Relaxed structures from a DFT study of gaseous Ta(NEt)H3; name: (ethylimido)trihydridotantalum

They can include metastable forms and fragments. An ion may have rearranged or come apart. Learned potentials proposed many of the starting structures.

The neutral form of Ta(NEt)H3 (2 C, 8 H, 1 N and 1 Ta atoms, singlet), relaxed in ωB97X-D3(BJ):
12
pbc="F F F"
Ta -1.531 -0.107 -1.597
C 0.944 -0.405 1.492
C 0.878 0.595 0.342
N -0.206 0.299 -0.55
H 0.016 -0.385 2.067
H 1.089 -1.417 1.108
H 1.775 -0.163 2.16
H 1.814 0.583 -0.226
H 0.747 1.611 0.73
H -1.442 1.147 -2.877
H -1.129 -1.771 -2.135
H -2.956 0.012 -0.513

The cation of Ta(NEt)H3 (2 C, 8 H, 1 N and 1 Ta atoms, charge +1, doublet), relaxed in ωB97X-D3(BJ):
12
pbc="F F F"
Ta -1.733 0.453 -1.412
C 1.02 -0.806 1.404
C 1.008 0.234 0.298
N -0.169 0.331 -0.437
H 0.245 -0.592 2.142
H 0.857 -1.804 0.995
H 1.989 -0.791 1.905
H 1.82 0.093 -0.445
H 1.232 1.26 0.657
H -1.263 1.71 -2.522
H -1.989 -1.068 -2.238
H -3.017 0.981 -0.347

The anion of Ta(NEt)H3 (2 C, 8 H, 1 N and 1 Ta atoms, charge -1, doublet), relaxed in ωB97X-D3(BJ):
12
pbc="F F F"
Ta -1.611 -0.218 -1.508
C 0.871 0.166 1.719
C 1.088 0.113 0.203
N -0.129 -0.03 -0.514
H 0.222 1.009 1.974
H 0.378 -0.749 2.058
H 1.822 0.277 2.257
H 1.77 -0.722 -0.023
H 1.615 1.03 -0.106
H -1.503 0.983 -2.897
H -1.313 -1.615 -2.664
H -3.21 -0.244 -0.499

The neutral form of Ta(NEt)H2 (2 C, 7 H, 1 N and 1 Ta atoms, doublet), relaxed in ωB97X-D3(BJ):
11
pbc="F F F"
Ta 1.185 -1.646 1.399
C -0.59 1.265 -0.558
C -0.508 -0.224 -0.876
N 0.246 -0.933 0.116
H 0.412 1.699 -0.516
H -1.07 1.42 0.41
H -1.167 1.79 -1.324
H -1.515 -0.652 -0.932
H -0.039 -0.375 -1.855
H 0.21 -1.405 2.899
H 2.837 -0.939 1.236

The cation of Ta(NEt)H2 (2 C, 7 H, 1 N and 1 Ta atoms, charge +1, singlet), relaxed in ωB97X-D3(BJ):
11
pbc="F F F"
Ta 1.144 -1.809 1.304
C -0.508 1.225 -0.47
C -0.519 -0.247 -0.863
N 0.23 -1.038 0.089
H 0.512 1.613 -0.447
H -0.966 1.368 0.51
H -1.078 1.795 -1.205
H -1.536 -0.647 -0.891
H -0.064 -0.402 -1.845
H 0.273 -1.112 2.636
H 2.512 -0.745 1.183

The anion of Ta(NEt)H2 (2 C, 7 H, 1 N and 1 Ta atoms, charge -1, triplet), relaxed in ωB97X-D3(BJ):
11
pbc="F F F"
Ta 1.798 -1.034 1.24
C -1.186 1.114 -0.429
C -0.528 -0.211 -0.834
N 0.505 -0.604 0.055
H -0.434 1.908 -0.403
H -1.609 1.025 0.576
H -1.983 1.402 -1.128
H -1.314 -0.984 -0.887
H -0.145 -0.104 -1.864
H 1.822 -0.159 2.922
H 3.071 -2.353 0.752
